Relaxed structures from a DFT study of the fcc Cu(001) / 7 C atoms per nm² / fcc Cu(001) junction

They can include metastable forms and reference structures, such as a clean host or a free molecule. Learned potentials proposed many of the starting structures, and made any amorphous part.

One of the parted halves (C4Cu61), relaxed in r2SCAN with the first 27 atoms held:
65
Lattice="7.5851 0 0 0 7.5851 0 0 0 37" pbc="T T F"
Cu 2.525 0.002 26.251
Cu 5.053 0.002 26.251
Cu 7.582 0.002 26.251
Cu 2.525 2.531 26.251
Cu 5.053 2.531 26.251
Cu 7.582 2.531 26.251
Cu 2.525 5.059 26.251
Cu 5.053 5.059 26.251
Cu 7.582 5.059 26.251
Cu 1.261 1.266 28.039
Cu 3.789 1.266 28.039
Cu 6.317 1.266 28.039
Cu 1.261 3.795 28.039
Cu 3.789 3.795 28.039
Cu 6.317 3.795 28.039
Cu 1.261 6.323 28.039
Cu 3.789 6.323 28.039
Cu 6.317 6.323 28.039
Cu 2.525 0.002 29.827
Cu 5.053 0.002 29.827
Cu 7.582 0.002 29.827
Cu 2.525 2.531 29.827
Cu 5.053 2.531 29.827
Cu 7.582 2.531 29.827
Cu 2.525 5.059 29.827
Cu 5.053 5.059 29.827
Cu 7.582 5.059 29.827
C 7.155 2.061 17.917
C 0.457 3.062 17.922
C 6.235 1.203 18.14
C 1.333 3.943 18.159
Cu 5.046 7.578 19.048
Cu 0.016 0.022 19.121
Cu 2.569 5.04 19.051
Cu 7.537 5.072 19.113
Cu 5.073 2.561 19.16
Cu 5.049 5.07 19.221
Cu 2.532 7.57 19.207
Cu 3.789 6.332 20.849
Cu 1.274 1.259 20.914
Cu 3.784 1.283 20.87
Cu 6.324 1.282 20.942
Cu 1.264 3.768 20.874
Cu 3.771 3.763 20.854
Cu 6.309 3.805 20.922
Cu 1.245 6.323 20.856
Cu 6.338 6.335 20.877
Cu 2.529 5.061 22.635
Cu 0.006 2.538 22.656
Cu 2.525 2.529 22.657
Cu 5.042 2.539 22.675
Cu 0.001 5.059 22.665
Cu 5.043 5.073 22.689
Cu 0 7.584 22.683
Cu 2.531 7.579 22.685
Cu 5.048 7.576 22.66
Cu 1.261 1.27 24.465
Cu 3.791 1.266 24.456
Cu 6.317 1.27 24.452
Cu 1.264 3.796 24.458
Cu 3.781 3.797 24.455
Cu 6.32 3.795 24.456
Cu 1.264 6.316 24.452
Cu 3.786 6.322 24.467
Cu 6.318 6.325 24.461

One of the parted halves (C4Cu63), relaxed in r2SCAN with the first 27 atoms held:
67
Lattice="7.5851 0 0 0 7.5851 0 0 0 37" pbc="T T F"
Cu 1.264 1.264 6.5
Cu 3.793 1.264 6.5
Cu 6.321 1.264 6.5
Cu 1.264 3.793 6.5
Cu 3.793 3.793 6.5
Cu 6.321 3.793 6.5
Cu 1.264 6.321 6.5
Cu 3.793 6.321 6.5
Cu 6.321 6.321 6.5
Cu 0 0 8.288
Cu 2.528 0 8.288
Cu 5.057 0 8.288
Cu 0 2.528 8.288
Cu 2.528 2.528 8.288
Cu 5.057 2.528 8.288
Cu 0 5.057 8.288
Cu 2.528 5.057 8.288
Cu 5.057 5.057 8.288
Cu 1.264 1.264 10.076
Cu 3.793 1.264 10.076
Cu 6.321 1.264 10.076
Cu 1.264 3.793 10.076
Cu 3.793 3.793 10.076
Cu 6.321 3.793 10.076
Cu 1.264 6.321 10.076
Cu 3.793 6.321 10.076
Cu 6.321 6.321 10.076
Cu 0.002 2.528 11.868
Cu 2.527 2.528 11.869
Cu 5.056 2.528 11.866
Cu 2.53 5.061 11.866
Cu 5.057 5.063 11.872
Cu 7.583 5.062 11.866
Cu 2.53 7.581 11.866
Cu 5.057 7.579 11.872
Cu 7.583 7.58 11.866
Cu 1.261 1.255 13.648
Cu 3.794 1.26 13.649
Cu 6.321 1.26 13.649
Cu 1.262 3.802 13.648
Cu 3.794 3.798 13.649
Cu 6.322 3.797 13.649
Cu 1.261 6.321 13.661
Cu 3.795 6.321 13.676
Cu 6.32 6.321 13.686
Cu 0.007 2.528 15.432
Cu 2.518 2.529 15.412
Cu 5.059 2.529 15.421
Cu 2.531 0.02 15.451
Cu 5.055 0.037 15.478
Cu 7.583 0.029 15.465
Cu 2.531 5.037 15.451
Cu 5.056 5.02 15.478
Cu 7.583 5.027 15.465
Cu 1.263 6.321 17.142
Cu 3.798 6.321 17.163
Cu 6.314 6.321 17.166
Cu 1.277 1.191 17.255
Cu 3.807 1.241 17.27
Cu 6.297 1.233 17.279
Cu 3.808 3.816 17.271
Cu 6.298 3.823 17.279
Cu 1.278 3.867 17.255
C 2.962 2.529 18.472
C 6.861 2.527 18.622
C 1.796 2.528 19.007
C 0.465 2.528 19.088

One of the parted halves (Cu61), relaxed in r2SCAN with the first 27 atoms held:
61
Lattice="7.5851 0 0 0 7.5851 0 0 0 37" pbc="T T F"
Cu 2.525 0.002 26.251
Cu 5.053 0.002 26.251
Cu 7.582 0.002 26.251
Cu 2.525 2.531 26.251
Cu 5.053 2.531 26.251
Cu 7.582 2.531 26.251
Cu 2.525 5.059 26.251
Cu 5.053 5.059 26.251
Cu 7.582 5.059 26.251
Cu 1.261 1.266 28.039
Cu 3.789 1.266 28.039
Cu 6.317 1.266 28.039
Cu 1.261 3.795 28.039
Cu 3.789 3.795 28.039
Cu 6.317 3.795 28.039
Cu 1.261 6.323 28.039
Cu 3.789 6.323 28.039
Cu 6.317 6.323 28.039
Cu 2.525 0.002 29.827
Cu 5.053 0.002 29.827
Cu 7.582 0.002 29.827
Cu 2.525 2.531 29.827
Cu 5.053 2.531 29.827
Cu 7.582 2.531 29.827
Cu 2.525 5.059 29.827
Cu 5.053 5.059 29.827
Cu 7.582 5.059 29.827
Cu 5.051 0.004 19.187
Cu 5.049 2.531 19.195
Cu 2.529 5.081 19.192
Cu 5.053 5.057 19.19
Cu 7.577 5.084 19.194
Cu 2.527 7.563 19.191
Cu 7.574 7.565 19.192
Cu 1.259 1.296 20.858
Cu 3.763 1.288 20.86
Cu 6.339 1.288 20.86
Cu 1.26 3.765 20.858
Cu 3.763 3.773 20.861
Cu 6.34 3.773 20.86
Cu 1.26 6.324 20.891
Cu 3.792 6.324 20.907
Cu 6.311 6.324 20.907
Cu 2.523 0.009 22.67
Cu 5.052 0.01 22.674
Cu 7.58 0.009 22.669
Cu 2.521 2.531 22.657
Cu 5.052 2.53 22.663
Cu 7.584 2.531 22.657
Cu 2.523 5.053 22.67
Cu 5.052 5.051 22.674
Cu 7.581 5.052 22.669
Cu 1.261 1.27 24.461
Cu 3.788 1.268 24.457
Cu 6.318 1.268 24.458
Cu 1.26 3.792 24.461
Cu 3.787 3.793 24.457
Cu 6.317 3.793 24.457
Cu 1.259 6.323 24.452
Cu 3.789 6.323 24.459
Cu 6.315 6.323 24.459

One of the parted halves (Cu63), relaxed in r2SCAN with the first 27 atoms held:
63
Lattice="7.5851 0 0 0 7.5851 0 0 0 37" pbc="T T F"
Cu 1.264 1.264 6.5
Cu 3.793 1.264 6.5
Cu 6.321 1.264 6.5
Cu 1.264 3.793 6.5
Cu 3.793 3.793 6.5
Cu 6.321 3.793 6.5
Cu 1.264 6.321 6.5
Cu 3.793 6.321 6.5
Cu 6.321 6.321 6.5
Cu 0 0 8.288
Cu 2.528 0 8.288
Cu 5.057 0 8.288
Cu 0 2.528 8.288
Cu 2.528 2.528 8.288
Cu 5.057 2.528 8.288
Cu 0 5.057 8.288
Cu 2.528 5.057 8.288
Cu 5.057 5.057 8.288
Cu 1.264 1.264 10.076
Cu 3.793 1.264 10.076
Cu 6.321 1.264 10.076
Cu 1.264 3.793 10.076
Cu 3.793 3.793 10.076
Cu 6.321 3.793 10.076
Cu 1.264 6.321 10.076
Cu 3.793 6.321 10.076
Cu 6.321 6.321 10.076
Cu 0 0 11.865
Cu 2.528 0 11.864
Cu 5.056 0 11.866
Cu 0 2.528 11.865
Cu 2.528 2.528 11.866
Cu 5.056 2.528 11.865
Cu 0 5.057 11.865
Cu 2.529 5.056 11.865
Cu 5.057 5.057 11.864
Cu 1.264 1.263 13.656
Cu 3.792 1.264 13.655
Cu 6.321 1.264 13.654
Cu 1.263 3.792 13.655
Cu 3.792 3.792 13.655
Cu 6.32 3.792 13.655
Cu 1.265 6.32 13.655
Cu 3.792 6.321 13.656
Cu 6.32 6.32 13.655
Cu 2.529 2.528 15.449
Cu 5.056 2.527 15.448
Cu 7.583 2.526 15.448
Cu 0 5.055 15.448
Cu 2.528 5.055 15.448
Cu 5.057 5.056 15.448
Cu 2.527 7.584 15.449
Cu 5.057 7.584 15.448
Cu 7.584 7.583 15.448
Cu 1.262 1.263 17.177
Cu 3.792 1.264 17.176
Cu 6.32 1.261 17.178
Cu 1.264 3.791 17.176
Cu 3.793 3.792 17.177
Cu 6.321 3.79 17.176
Cu 1.263 6.319 17.177
Cu 3.792 6.321 17.176
Cu 6.32 6.318 17.177

One of the parted halves (C4Cu61), relaxed in r2SCAN with the first 27 atoms held:
65
Lattice="7.5851 0 0 0 7.5851 0 0 0 37" pbc="T T F"
Cu 2.525 0.002 26.251
Cu 5.053 0.002 26.251
Cu 7.582 0.002 26.251
Cu 2.525 2.531 26.251
Cu 5.053 2.531 26.251
Cu 7.582 2.531 26.251
Cu 2.525 5.059 26.251
Cu 5.053 5.059 26.251
Cu 7.582 5.059 26.251
Cu 1.261 1.266 28.039
Cu 3.789 1.266 28.039
Cu 6.317 1.266 28.039
Cu 1.261 3.795 28.039
Cu 3.789 3.795 28.039
Cu 6.317 3.795 28.039
Cu 1.261 6.323 28.039
Cu 3.789 6.323 28.039
Cu 6.317 6.323 28.039
Cu 2.525 0.002 29.827
Cu 5.053 0.002 29.827
Cu 7.582 0.002 29.827
Cu 2.525 2.531 29.827
Cu 5.053 2.531 29.827
Cu 7.582 2.531 29.827
Cu 2.525 5.059 29.827
Cu 5.053 5.059 29.827
Cu 7.582 5.059 29.827
C 1.624 0.822 17.974
C 0.635 1.63 17.959
Cu 6.714 2.481 18.586
C 3.904 3.694 18.704
Cu 2.409 2.46 18.947
C 5.169 3.442 18.857
Cu 4.999 5.472 19.011
Cu 2.76 7.385 19.037
Cu 0.035 7.551 19.135
Cu 5.169 0.243 19.2
Cu 2.504 4.976 19.174
Cu 6.26 3.851 20.715
Cu 1.27 6.262 20.844
Cu 1.299 1.241 20.913
Cu 3.784 1.262 20.926
Cu 6.385 1.333 20.929
Cu 1.176 3.747 20.861
Cu 3.737 3.733 20.902
Cu 3.802 6.356 20.919
Cu 6.363 6.379 20.853
Cu 7.548 5.045 22.62
Cu 5.059 5.063 22.641
Cu 5.071 0.019 22.694
Cu 2.515 2.524 22.679
Cu 5.064 2.546 22.667
Cu 7.566 2.56 22.662
Cu 2.518 5.039 22.657
Cu 0.021 7.58 22.666
Cu 2.527 7.568 22.69
Cu 1.257 6.308 24.445
Cu 1.26 1.269 24.461
Cu 3.789 1.268 24.469
Cu 6.327 1.271 24.462
Cu 1.252 3.798 24.459
Cu 3.789 3.795 24.454
Cu 6.313 3.803 24.468
Cu 3.791 6.316 24.452
Cu 6.324 6.321 24.451

One of the parted halves (C4Cu64), relaxed in r2SCAN with the first 27 atoms held:
68
Lattice="7.5851 0 0 0 7.5851 0 0 0 37" pbc="T T F"
Cu 1.264 1.264 6.5
Cu 3.793 1.264 6.5
Cu 6.321 1.264 6.5
Cu 1.264 3.793 6.5
Cu 3.793 3.793 6.5
Cu 6.321 3.793 6.5
Cu 1.264 6.321 6.5
Cu 3.793 6.321 6.5
Cu 6.321 6.321 6.5
Cu 0 0 8.288
Cu 2.528 0 8.288
Cu 5.057 0 8.288
Cu 0 2.528 8.288
Cu 2.528 2.528 8.288
Cu 5.057 2.528 8.288
Cu 0 5.057 8.288
Cu 2.528 5.057 8.288
Cu 5.057 5.057 8.288
Cu 1.264 1.264 10.076
Cu 3.793 1.264 10.076
Cu 6.321 1.264 10.076
Cu 1.264 3.793 10.076
Cu 3.793 3.793 10.076
Cu 6.321 3.793 10.076
Cu 1.264 6.321 10.076
Cu 3.793 6.321 10.076
Cu 6.321 6.321 10.076
Cu 0 2.529 11.868
Cu 2.528 2.529 11.868
Cu 5.057 2.529 11.866
Cu 2.531 5.06 11.868
Cu 5.057 5.061 11.869
Cu 7.582 5.06 11.868
Cu 2.532 7.582 11.868
Cu 5.057 7.581 11.868
Cu 7.582 7.582 11.868
Cu 1.264 1.263 13.649
Cu 1.264 3.795 13.649
Cu 3.798 1.264 13.654
Cu 6.316 1.264 13.654
Cu 3.798 3.794 13.654
Cu 6.316 3.794 13.654
Cu 1.264 6.322 13.654
Cu 3.798 6.322 13.675
Cu 6.316 6.322 13.676
Cu 2.532 0.021 15.446
Cu 7.582 0.021 15.447
Cu 0.001 2.529 15.435
Cu 2.528 2.529 15.435
Cu 2.532 5.038 15.446
Cu 7.582 5.037 15.447
Cu 5.057 0.034 15.478
Cu 5.057 2.529 15.469
Cu 5.057 5.025 15.477
Cu 1.265 6.322 17.141
Cu 1.266 1.186 17.232
Cu 1.265 3.873 17.232
Cu 3.793 6.322 17.167
Cu 6.321 6.322 17.167
Cu 3.776 1.214 17.283
Cu 6.34 1.215 17.284
Cu 3.775 3.844 17.283
Cu 6.339 3.844 17.284
C 3.221 2.53 18.812
C 6.895 2.531 18.813
C 0.604 2.531 18.935
C 1.927 2.531 18.933
Cu 5.058 2.53 18.988

One of the parted halves (Cu60), relaxed in r2SCAN with the first 27 atoms held:
60
Lattice="7.5851 0 0 0 7.5851 0 0 0 37" pbc="T T F"
Cu 2.525 0.002 26.251
Cu 5.053 0.002 26.251
Cu 7.582 0.002 26.251
Cu 2.525 2.531 26.251
Cu 5.053 2.531 26.251
Cu 7.582 2.531 26.251
Cu 2.525 5.059 26.251
Cu 5.053 5.059 26.251
Cu 7.582 5.059 26.251
Cu 1.261 1.266 28.039
Cu 3.789 1.266 28.039
Cu 6.317 1.266 28.039
Cu 1.261 3.795 28.039
Cu 3.789 3.795 28.039
Cu 6.317 3.795 28.039
Cu 1.261 6.323 28.039
Cu 3.789 6.323 28.039
Cu 6.317 6.323 28.039
Cu 2.525 0.002 29.827
Cu 5.053 0.002 29.827
Cu 7.582 0.002 29.827
Cu 2.525 2.531 29.827
Cu 5.053 2.531 29.827
Cu 7.582 2.531 29.827
Cu 2.525 5.059 29.827
Cu 5.053 5.059 29.827
Cu 7.582 5.059 29.827
Cu 2.526 5.093 19.217
Cu 5.054 5.092 19.219
Cu 7.583 5.093 19.217
Cu 2.525 7.557 19.218
Cu 5.053 7.556 19.219
Cu 7.583 7.557 19.217
Cu 1.26 1.303 20.856
Cu 3.789 1.303 20.856
Cu 6.317 1.303 20.855
Cu 1.261 3.761 20.855
Cu 3.789 3.762 20.856
Cu 6.318 3.761 20.856
Cu 1.261 6.325 20.922
Cu 3.789 6.325 20.923
Cu 6.318 6.325 20.922
Cu 2.525 2.532 22.649
Cu 5.053 2.532 22.649
Cu 7.582 2.531 22.649
Cu 2.525 0.013 22.677
Cu 5.053 0.014 22.677
Cu 7.582 0.013 22.677
Cu 2.525 5.051 22.677
Cu 5.053 5.051 22.677
Cu 7.582 5.05 22.677
Cu 1.26 1.272 24.458
Cu 3.788 1.272 24.457
Cu 6.317 1.272 24.457
Cu 1.26 3.791 24.457
Cu 3.789 3.791 24.457
Cu 6.317 3.791 24.457
Cu 1.261 6.324 24.46
Cu 3.79 6.324 24.459
Cu 6.318 6.323 24.46

One of the parted halves (C4Cu70), relaxed in r2SCAN with the first 27 atoms held:
74
Lattice="7.5851 0 0 0 7.5851 0 0 0 37" pbc="T T F"
Cu 1.264 1.264 6.5
Cu 3.793 1.264 6.5
Cu 6.321 1.264 6.5
Cu 1.264 3.793 6.5
Cu 3.793 3.793 6.5
Cu 6.321 3.793 6.5
Cu 1.264 6.321 6.5
Cu 3.793 6.321 6.5
Cu 6.321 6.321 6.5
Cu 0 0 8.288
Cu 2.528 0 8.288
Cu 5.057 0 8.288
Cu 0 2.528 8.288
Cu 2.528 2.528 8.288
Cu 5.057 2.528 8.288
Cu 0 5.057 8.288
Cu 2.528 5.057 8.288
Cu 5.057 5.057 8.288
Cu 1.264 1.264 10.076
Cu 3.793 1.264 10.076
Cu 6.321 1.264 10.076
Cu 1.264 3.793 10.076
Cu 3.793 3.793 10.076
Cu 6.321 3.793 10.076
Cu 1.264 6.321 10.076
Cu 3.793 6.321 10.076
Cu 6.321 6.321 10.076
Cu 2.527 0.001 11.866
Cu 5.055 0 11.868
Cu 7.584 0 11.873
Cu 2.53 2.528 11.87
Cu 5.057 2.527 11.871
Cu 7.584 2.53 11.868
Cu 0.001 5.058 11.866
Cu 2.529 5.056 11.869
Cu 5.055 5.057 11.87
Cu 1.262 1.268 13.66
Cu 3.787 1.259 13.659
Cu 6.322 1.266 13.661
Cu 1.271 3.794 13.655
Cu 3.793 3.788 13.664
Cu 6.32 3.796 13.657
Cu 1.269 6.326 13.662
Cu 3.785 6.318 13.659
Cu 6.319 6.321 13.654
Cu 0.004 2.54 15.444
Cu 5.053 2.523 15.445
Cu 0.004 5.083 15.427
Cu 5.049 7.565 15.432
Cu 7.574 0.003 15.464
Cu 2.533 2.522 15.476
Cu 2.543 5.052 15.462
Cu 5.056 5.059 15.46
Cu 2.514 7.581 15.46
Cu 3.789 1.222 17.238
Cu 1.246 1.297 17.23
Cu 6.269 1.286 17.197
Cu 1.259 3.831 17.196
Cu 6.368 3.814 17.196
Cu 3.79 6.288 17.249
Cu 3.84 3.718 17.252
Cu 1.245 6.334 17.264
Cu 6.319 6.337 17.285
Cu 2.589 5.043 19.013
Cu 5.117 4.959 19.041
Cu 0.015 5.173 18.973
Cu 2.472 7.49 18.955
Cu 5.005 7.518 18.955
Cu 7.494 0.221 19.057
Cu 5.981 2.579 19.383
C 4.038 3.368 19.547
C 0.329 2.092 19.629
C 1.54 2.532 19.723
C 2.776 3.061 19.709

One of the parted halves (Cu54), relaxed in r2SCAN with the first 27 atoms held:
54
Lattice="7.5851 0 0 0 7.5851 0 0 0 37" pbc="T T F"
Cu 2.525 0.002 26.251
Cu 5.053 0.002 26.251
Cu 7.582 0.002 26.251
Cu 2.525 2.531 26.251
Cu 5.053 2.531 26.251
Cu 7.582 2.531 26.251
Cu 2.525 5.059 26.251
Cu 5.053 5.059 26.251
Cu 7.582 5.059 26.251
Cu 1.261 1.266 28.039
Cu 3.789 1.266 28.039
Cu 6.317 1.266 28.039
Cu 1.261 3.795 28.039
Cu 3.789 3.795 28.039
Cu 6.317 3.795 28.039
Cu 1.261 6.323 28.039
Cu 3.789 6.323 28.039
Cu 6.317 6.323 28.039
Cu 2.525 0.002 29.827
Cu 5.053 0.002 29.827
Cu 7.582 0.002 29.827
Cu 2.525 2.531 29.827
Cu 5.053 2.531 29.827
Cu 7.582 2.531 29.827
Cu 2.525 5.059 29.827
Cu 5.053 5.059 29.827
Cu 7.582 5.059 29.827
Cu 1.261 1.265 20.927
Cu 3.791 1.268 20.925
Cu 6.32 1.268 20.926
Cu 1.259 3.794 20.926
Cu 3.789 3.796 20.926
Cu 6.319 3.796 20.927
Cu 1.26 6.322 20.926
Cu 3.789 6.325 20.926
Cu 6.317 6.325 20.926
Cu 2.526 0.003 22.658
Cu 5.053 0.004 22.658
Cu 7.583 0.003 22.658
Cu 2.525 2.531 22.657
Cu 5.054 2.532 22.657
Cu 7.583 2.53 22.659
Cu 2.525 5.059 22.658
Cu 5.053 5.061 22.659
Cu 7.581 5.06 22.658
Cu 1.261 1.266 24.454
Cu 3.788 1.267 24.455
Cu 6.318 1.268 24.455
Cu 1.26 3.795 24.455
Cu 3.79 3.795 24.455
Cu 6.317 3.795 24.454
Cu 1.261 6.322 24.455
Cu 3.789 6.325 24.455
Cu 6.316 6.323 24.455
